Relaxed crystal structures

BaCrHfO6 (P-421m), relaxed in r2SCAN:
{"group": "P-42_1m", "cell": {"a": 5.224, "c": 10.152}, "sites": [["Ba", "2c", 0, 0.5, 0.1908], ["Cr", "2c", 0, 0.5, 0.8405], ["Hf", "2c", 0, 0.5, 0.5414], ["O", "4e", 0.1707, 0.6707, 0.7356], ["O", "4e", 0.2128, 0.7128, 0.4252], ["O", "4e", 0.3227, 0.8227, 0.0652]]}

BaCrHfO6 (P-1), relaxed in r2SCAN:
{"group": "P-1", "cell": {"a": 5.242, "b": 5.295, "c": 36.766, "alpha": 93.15, "beta": 91.12, "gamma": 89.55}, "sites": [["Hf", "2i", 0.0538, 0.1785, 0.0378], ["Hf", "2i", 0.4585, 0.6803, 0.0378], ["Hf", "2i", 0.9558, 0.7143, 0.098], ["Hf", "2i", 0.5689, 0.2206, 0.0987], ["O", "2i", 0.3405, 0.3341, 0.0101], ["O", "2i", 0.1632, 0.8338, 0.0098], ["O", "2i", 0.7667, 0.4299, 0.0599], ["O", "2i", 0.7517, 0.9286, 0.0595], ["O", "2i", 0.2503, 0.4654, 0.0765], ["O", "2i", 0.2719, 0.9641, 0.0761], ["O", "2i", 0.695, 0.5428, 0.1264], ["O", "2i", 0.8325, 0.0341, 0.1259], ["Cr", "2i", 0.2238, 0.4022, 0.1777], ["O", "2i", 0.336, 0.1816, 0.1485], ["O", "2i", 0.1691, 0.6621, 0.1557], ["O", "2i", 0.4443, 0.4559, 0.2093], ["O", "2i", -0.0314, 0.3161, 0.1982], ["Ba", "2i", 0.6842, 0.8686, 0.1844], ["Cr", "2i", 0.2403, 0.8901, 0.2744], ["O", "2i", 0.5099, -0.0355, 0.2558], ["O", "2i", 0.0175, 0.834, 0.2434], ["O", "2i", 0.2852, 0.6288, 0.2961], ["O", "2i", 0.1462, 0.124, 0.3018], ["Ba", "2i", 0.7544, 0.4174, 0.2723], ["Cr", "2i", 0.7252, 0.9584, 0.3633], ["O", "2i", 0.8037, 0.7127, 0.3367], ["O", "2i", 0.6686, 0.2078, 0.3396], ["O", "2i", 0.9615, 0.0239, 0.3919], ["O", "2i", 0.4661, 0.893, 0.3852], ["Ba", "2i", 0.2206, 0.4397, 0.3641], ["Cr", "2i", 0.7545, 0.4689, 0.4549], ["O", "2i", 1.0145, 0.5354, 0.4332], ["O", "2i", 0.5191, 0.4031, 0.4262], ["O", "2i", 0.8099, 0.2188, 0.4785], ["O", "2i", 0.6735, 0.713, 0.4815], ["Ba", "2i", 0.2603, 0.9874, 0.4543]]}

BaCrHfO6 (P21/m), relaxed in r2SCAN:
{"group": "P2_1/m", "cell": {"a": 8.331, "b": 6.249, "c": 5.967, "beta": 86.68}, "sites": [["Hf", "2a", 0, 0, 0], ["O", "2e", 0.9358, 0.25, 0.2108], ["O", "2e", 1.0232, 0.25, 0.7758], ["O", "4f", 0.2423, 0.0343, 1.1031], ["Cr", "2e", 0.3623, 0.25, 0.0759], ["O", "2e", 0.4839, 0.25, 0.2758], ["O", "2e", 0.456, 0.25, 0.8337], ["Ba", "2e", 0.7453, 0.25, 0.5518]]}

BaCrHfO6 (P-1), relaxed in r2SCAN:
{"group": "P-1", "cell": {"a": 5.283, "b": 5.127, "c": 37.512, "alpha": 90.71, "beta": 92.15, "gamma": 93.2}, "sites": [["Hf", "2i", 0.2398, 0.0512, 0.0305], ["Hf", "2i", 0.6826, 0.5494, 0.0408], ["Hf", "2i", 0.1581, 0.4794, 0.099], ["Hf", "2i", 0.6276, 0.9743, 0.1103], ["O", "2i", 0.5381, 0.2556, 0.0059], ["O", "2i", 0.9205, 0.8144, 0.019], ["O", "2i", 0.0045, 0.3216, 0.0504], ["O", "2i", 0.4023, 0.7691, 0.0629], ["O", "2i", 0.4641, 0.2597, 0.078], ["O", "2i", 0.8498, 0.7032, 0.0902], ["O", "2i", 0.967, 0.2032, 0.1245], ["O", "2i", 0.3308, 0.7622, 0.1307], ["Cr", "2i", 0.6408, 0.5002, 0.1831], ["O", "2i", 0.532, 0.273, 0.1535], ["O", "2i", 0.7461, 0.7757, 0.1649], ["O", "2i", 0.8728, 0.3963, 0.2075], ["O", "2i", 0.4071, 0.5474, 0.2095], ["Ba", "2i", 0.1728, 0.0009, 0.187], ["Cr", "2i", 0.6782, -0.0405, 0.2782], ["O", "2i", 0.9095, 0.9292, 0.2508], ["O", "2i", 0.4188, 0.04, 0.2566], ["O", "2i", 0.7664, 0.1867, 0.3076], ["O", "2i", 0.6236, 0.6774, 0.2977], ["Ba", "2i", 0.1546, 0.4794, 0.2754], ["Cr", "2i", 0.2186, 0.0191, 0.3643], ["O", "2i", 0.2544, 0.3058, 0.3454], ["O", "2i", 0.1289, 0.7956, 0.3345], ["O", "2i", 0.4914, 0.9523, 0.3837], ["O", "2i", 0.9973, 0.029, 0.3936], ["Ba", "2i", 0.7383, 0.4967, 0.3669], ["Cr", "2i", 0.2255, 0.4676, 0.4568], ["O", "2i", 0.4474, 0.4601, 0.4276], ["O", "2i", -0.0476, 0.5334, 0.4374], ["O", "2i", 0.3125, 0.6907, 0.4867], ["O", "2i", 0.1923, 0.18, 0.4755], ["Ba", "2i", 0.706, -0.0097, 0.4543]]}

BaCrHfO6 (P21), relaxed in r2SCAN:
{"group": "P2_1", "cell": {"a": 5.321, "b": 5.202, "c": 38.32, "beta": 94.82}, "sites": [["Hf", "2a", 0.2213, 0.54, 0.0068], ["Hf", "2a", 0.7259, 0.4567, 0.0607], ["Hf", "2a", 0.1467, 0.9522, 0.0748], ["Hf", "2a", 0.6637, 0.0165, 0.1187], ["O", "2a", 0.5484, 0.3185, 0.0135], ["O", "2a", 0.924, 0.7499, 0.032], ["O", "2a", 1.0139, 0.238, 0.0349], ["O", "2a", 0.3898, 0.6825, 0.0546], ["O", "2a", 0.4627, 0.199, 0.0811], ["O", "2a", 0.8481, 0.7404, 0.0979], ["O", "2a", 0.9348, 0.2393, 0.1001], ["O", "2a", 0.3331, 0.8497, 0.125], ["Cr", "2a", -0.1065, 0.2528, 0.2024], ["O", "2a", 0.689, 0.1086, 0.1727], ["O", "2a", 0.173, 0.2305, 0.1888], ["O", "2a", -0.1709, 0.5611, 0.2073], ["O", "2a", -0.1123, 1.1043, 0.2388], ["Ba", "2a", 0.3317, 0.7276, 0.1897], ["Cr", "2a", 0.3932, 0.1722, 0.2832], ["O", "2a", 0.3303, 0.44, 0.2616], ["O", "2a", 0.4173, 0.932, 0.2559], ["O", "2a", 0.6656, 0.2072, 0.3063], ["O", "2a", 0.17, 0.1101, 0.3088], ["Ba", "2a", -0.126, 0.6716, 0.2834], ["Cr", "2a", 0.4128, 0.6351, 0.3705], ["O", "2a", 0.633, 0.714, 0.3452], ["O", "2a", 0.1355, 0.6301, 0.348], ["O", "2a", 0.407, 0.8466, 0.4018], ["O", "2a", 0.4661, 0.3455, 0.387], ["Ba", "2a", -0.0636, 0.1368, 0.3704], ["Cr", "2a", -0.0283, 0.7011, 0.4555], ["O", "2a", 0.9574, 1.0023, 0.4415], ["O", "2a", -0.0336, 0.5043, 0.4225], ["O", "2a", 0.2339, 0.6563, 0.4803], ["O", "2a", 0.7279, 0.6463, 0.4779], ["Ba", "2a", 0.4691, 0.1916, 0.4569]]}

BaCrHfO6 (P1), relaxed in r2SCAN:
{"group": "P1", "cell": {"a": 7.136, "b": 5.501, "c": 26.866, "alpha": 91.78, "beta": 93.08, "gamma": 90.67}, "sites": [["Hf", "1a", 0.126, 0.184, 0.0406], ["Hf", "1a", 0.6606, 0.1951, 0.0458], ["Hf", "1a", 0.8913, 0.7056, 0.0758], ["Hf", "1a", 0.4114, 0.6456, 0.0896], ["Hf", "1a", 0.7858, 0.8184, 0.9465], ["Hf", "1a", 0.3191, 0.8276, 0.9494], ["Hf", "1a", 0.0407, 0.3524, 0.9025], ["Hf", "1a", 0.5484, 0.3212, 0.9156], ["O", "1a", 0.8899, 0.4048, 0.024], ["O", "1a", 0.8766, 0.9294, 0.0171], ["O", "1a", 0.687, 0.473, 0.0991], ["O", "1a", 0.6284, -0.0897, 0.0883], ["O", "1a", 0.3933, 0.3392, 0.0477], ["O", "1a", 0.2878, 0.8551, 0.0309], ["O", "1a", 0.1303, 0.5267, 0.0966], ["O", "1a", 0.0329, 1.0249, 0.1016], ["O", "1a", 0.0491, 0.679, 0.943], ["O", "1a", 0.1485, 0.1576, 0.9597], ["O", "1a", 0.3085, 0.4967, 0.8969], ["O", "1a", 0.4241, 0.9965, 0.8909], ["O", "1a", 0.5584, 0.616, 0.9678], ["O", "1a", 0.5667, 0.0962, 0.9753], ["O", "1a", 0.7619, 0.5438, 0.8897], ["O", "1a", 0.8052, 0.1011, 0.9027], ["Ba", "1a", 0.0489, 0.3354, 0.1823], ["Ba", "1a", 0.749, -0.0932, 0.3015], ["Ba", "1a", 0.2679, 0.4198, 0.3486], ["Ba", "1a", 0.6053, -0.057, 0.4745], ["Ba", "1a", 0.1142, 0.4501, 0.521], ["Ba", "1a", 0.8271, -0.032, 0.6466], ["Ba", "1a", 0.3285, 0.4712, 0.6943], ["Ba", "1a", 0.6724, -0.0739, 0.8123], ["Cr", "1a", 0.5913, 0.4774, 0.2091], ["O", "1a", 0.5127, 0.5099, 0.265], ["O", "1a", 0.4164, 0.5288, 0.165], ["O", "1a", 0.7628, 0.6725, 0.2053], ["O", "1a", 0.6815, 0.21, 0.2041], ["Cr", "1a", 0.2124, -0.0726, 0.263], ["O", "1a", 0.2805, -0.0339, 0.2073], ["O", "1a", 0.3805, -0.0274, 0.3065], ["O", "1a", 0.0556, 0.1408, 0.2723], ["O", "1a", 0.1092, 0.6621, 0.2679], ["Cr", "1a", 0.7396, 0.4526, 0.3914], ["O", "1a", 0.8326, 0.4784, 0.4481], ["O", "1a", -0.1085, 0.4723, 0.3483], ["O", "1a", 0.5909, 0.6758, 0.3829], ["O", "1a", 0.6215, 0.1959, 0.3833], ["Cr", "1a", 0.1302, -0.0397, 0.4325], ["O", "1a", 0.0289, -0.0269, 0.3769], ["O", "1a", -0.0175, -0.014, 0.4768], ["O", "1a", 0.2805, 0.1889, 0.4403], ["O", "1a", 0.247, 0.7066, 0.4385], ["Cr", "1a", 0.6562, 0.4811, 0.5632], ["O", "1a", 0.5775, 0.51, 0.6189], ["O", "1a", 0.4904, 0.4937, 0.519], ["O", "1a", 0.8031, 0.7075, 0.5555], ["O", "1a", 0.771, 0.2258, 0.5571], ["Cr", "1a", 0.2833, -0.0134, 0.6047], ["O", "1a", 0.3561, -0.0039, 0.5483], ["O", "1a", 0.4507, 0.0182, 0.6484], ["O", "1a", 0.1376, 0.2123, 0.613], ["O", "1a", 0.1679, 0.7324, 0.6121], ["Cr", "1a", 0.8116, 0.4991, 0.7321], ["O", "1a", -0.0935, 0.5596, 0.7871], ["O", "1a", -0.0431, 0.5336, 0.6875], ["O", "1a", 0.6487, 0.7077, 0.7233], ["O", "1a", 0.7071, 0.2315, 0.7282], ["Cr", "1a", 0.2132, 0.0779, 0.788], ["O", "1a", 0.1034, 0.1075, 0.7336], ["O", "1a", 0.068, 0.145, 0.8348], ["O", "1a", 0.3923, 0.2655, 0.791], ["O", "1a", 0.2975, 0.806, 0.7887]]}

BaCrHfO6 (P-1), relaxed in r2SCAN:
{"group": "P-1", "cell": {"a": 5.125, "b": 5.235, "c": 38.449, "alpha": 90.34, "beta": 92.2, "gamma": 93.31}, "sites": [["Hf", "2i", 0.2486, 0.0479, 0.0296], ["Hf", "2i", 0.6875, 0.5484, 0.0397], ["Hf", "2i", 0.1718, 0.471, 0.0952], ["Hf", "2i", 0.6363, 0.9604, 0.1083], ["O", "2i", 0.5483, 0.259, 0.0049], ["O", "2i", 0.9121, 0.8312, 0.0201], ["O", "2i", 0.0226, 0.3354, 0.0461], ["O", "2i", 0.4036, 0.768, 0.0625], ["O", "2i", 0.482, 0.2482, 0.076], ["O", "2i", 0.8612, 0.6953, 0.0887], ["O", "2i", 0.9867, 0.1874, 0.1191], ["O", "2i", 0.3858, 0.6866, 0.1298], ["Cr", "2i", 0.6609, -0.0644, 0.1962], ["O", "2i", 0.6022, 0.1138, 0.1608], ["O", "2i", 0.7543, 0.6576, 0.1851], ["O", "2i", 0.8844, 0.0799, 0.2215], ["O", "2i", 0.3847, 0.9001, 0.2161], ["Ba", "2i", 0.2148, 0.4232, 0.1898], ["Cr", "2i", 0.7234, 0.4949, 0.28], ["O", "2i", 1.0042, 0.5329, 0.2612], ["O", "2i", 0.4922, 0.4007, 0.2517], ["O", "2i", 0.7424, 0.2738, 0.3097], ["O", "2i", 0.6606, 0.7713, 0.2977], ["Ba", "2i", 0.1941, 0.014, 0.2827], ["Cr", "2i", 0.1878, 0.4742, 0.3703], ["O", "2i", 0.2478, 0.2003, 0.352], ["O", "2i", 0.1792, 0.7005, 0.3412], ["O", "2i", 0.4161, 0.556, 0.3995], ["O", "2i", 0.9028, 0.4418, 0.3885], ["Ba", "2i", 0.71, -0.0445, 0.3678], ["Cr", "2i", 0.2692, 1.0118, 0.4549], ["O", "2i", 0.556, 0.0397, 0.4371], ["O", "2i", 0.0424, 0.9304, 0.4255], ["O", "2i", 0.2721, 0.788, 0.4843], ["O", "2i", 0.2132, 0.2885, 0.4728], ["Ba", "2i", 0.7466, 0.5293, 0.4573]]}

BaCrHfO6 (Pc), relaxed in r2SCAN:
{"group": "Pc", "cell": {"a": 5.211, "b": 36.797, "c": 5.268, "beta": 90.92}, "sites": [["Hf", "2a", 0.2755, 0.0363, 0.708], ["Hf", "2a", 0.7766, 0.0364, 0.2946], ["Hf", "2a", 0.777, 0.0973, 0.8055], ["Hf", "2a", 0.283, 0.0981, 0.198], ["O", "2a", 0.144, 0.0101, 0.3782], ["O", "2a", 0.6443, -0.0104, 0.1221], ["O", "2a", 1.0296, 0.0744, 0.5091], ["O", "2a", 1.0131, 0.0594, 0.0028], ["O", "2a", 0.5309, 0.0751, 0.4968], ["O", "2a", 0.5143, 0.0596, 1.0007], ["O", "2a", 0.0805, 0.1258, 0.9372], ["O", "2a", 0.5883, 0.1261, 0.0695], ["Cr", "2a", 0.4248, 0.1768, 0.5503], ["O", "2a", 0.2134, 0.147, 0.4379], ["O", "2a", 0.6988, 0.155, 0.6002], ["O", "2a", 0.334, 0.1974, 0.8072], ["O", "2a", 0.4598, 0.2081, 0.3327], ["Ba", "2a", 0.8892, 0.184, 1.0897], ["Cr", "2a", 0.8692, 0.2742, 0.5456], ["O", "2a", 0.837, 0.2433, 0.7655], ["O", "2a", 0.9509, 0.2559, 0.2742], ["O", "2a", 0.0892, 0.3028, 0.6411], ["O", "2a", 0.5902, 0.2946, 0.5052], ["Ba", "2a", 0.3976, 0.2715, 1.0279], ["Cr", "2a", 0.909, 0.3626, 1.0696], ["O", "2a", 0.1749, 0.3398, 0.1244], ["O", "2a", 0.6744, 0.3351, 0.9905], ["O", "2a", 0.8341, 0.3848, 0.3287], ["O", "2a", 0.9567, 0.3908, 0.8347], ["Ba", "2a", 0.3906, 0.3639, 0.5786], ["Cr", "2a", 0.382, 0.455, 1.0608], ["O", "2a", 0.3303, 0.4273, 0.2982], ["O", "2a", 0.4578, 0.4323, 0.8048], ["O", "2a", 0.6169, 0.4821, 0.1429], ["O", "2a", 0.1185, 0.4783, 1.0031], ["Ba", "2a", 0.8928, 0.454, 0.549]]}

BaCrHfO6 (P-1), relaxed in r2SCAN:
{"group": "P-1", "cell": {"a": 5.338, "b": 5.395, "c": 19.294, "alpha": 93.02, "beta": 92.51, "gamma": 99.31}, "sites": [["Ba", "2i", 0.0129, 0.2371, 0.0863], ["Ba", "2i", 0.4214, 0.6713, 0.7392], ["Cr", "2i", 0.1, 0.8114, 0.2556], ["Cr", "2i", 0.4783, 0.7636, 0.0837], ["Hf", "2i", 0.058, 0.5502, 0.4155], ["Hf", "2i", 0.4967, 0.7681, 0.5496], ["O", "2i", 0.0083, 0.4031, 0.8053], ["O", "2i", 0.0552, 0.2736, 0.6725], ["O", "2i", 0.0567, 0.0883, 0.2315], ["O", "2i", 0.1903, 0.7329, 0.0462], ["O", "2i", 0.2131, 0.7508, 0.6121], ["O", "2i", 0.2348, 0.4211, 0.5077], ["O", "2i", 0.3055, 0.2081, 0.974], ["O", "2i", 0.3131, 0.3752, 0.3734], ["O", "2i", 0.318, 0.8756, 0.4544], ["O", "2i", 0.4008, 0.8167, 0.2711], ["O", "2i", 0.4634, 0.9811, 0.8643], ["O", "2i", 0.4864, 0.5117, 0.1269]]}

BaCrHfO6 (P-1), no spin, relaxed in r2SCAN:
{"group": "P-1", "cell": {"a": 5.296, "b": 5.18, "c": 37.87, "alpha": 91.25, "beta": 89.16, "gamma": 86.55}, "sites": [["Hf", "2i", 0.2305, 0.052, 0.0269], ["Hf", "2i", 0.663, 0.546, 0.0411], ["Hf", "2i", 0.1367, 0.4943, 0.0956], ["Hf", "2i", 0.4895, 0.9652, 0.1101], ["O", "2i", 0.5344, 0.2563, 0.0025], ["O", "2i", 0.9145, 0.8148, 0.0203], ["O", "2i", -0.0226, 0.3118, 0.0507], ["O", "2i", 0.3389, 0.7673, 0.0646], ["O", "2i", 0.4529, 0.2579, 0.0698], ["O", "2i", 0.789, 0.6942, 0.0913], ["O", "2i", 0.1872, 0.2019, 0.1272], ["O", "2i", 0.3094, 0.6957, 0.1333], ["Cr", "2i", 0.7733, 0.8887, 0.19], ["O", "2i", 0.6867, 0.0706, 0.1551], ["O", "2i", 0.5434, 0.9255, 0.2189], ["O", "2i", 0.0362, 0.9747, 0.2071], ["O", "2i", 0.8034, 0.5865, 0.1781], ["Ba", "2i", 0.2998, 0.4186, 0.1905], ["Cr", "2i", 0.7585, 0.487, 0.2813], ["O", "2i", 0.7168, 0.7786, 0.2995], ["O", "2i", 0.8296, 0.2724, 0.311], ["O", "2i", -0.005, 0.4839, 0.2529], ["O", "2i", 0.4963, 0.4187, 0.2615], ["Ba", "2i", 0.2369, 0.9642, 0.279], ["Cr", "2i", 0.2707, 0.4457, 0.3664], ["O", "2i", 0.3114, 0.1565, 0.3476], ["O", "2i", 0.1972, 0.6624, 0.3371], ["O", "2i", 0.0371, 0.4458, 0.3951], ["O", "2i", 0.5349, 0.5135, 0.3858], ["Ba", "2i", 0.7877, 0.9676, 0.3686], ["Cr", "2i", 0.2424, 0.0198, 0.4573], ["O", "2i", 0.202, 0.3092, 0.4761], ["O", "2i", 0.3173, 0.8038, 0.4866], ["O", "2i", 0.4753, 1.0196, 0.4284], ["O", "2i", 0.9775, -0.0485, 0.4381], ["Ba", "2i", 0.7251, 0.4973, 0.4551]]}
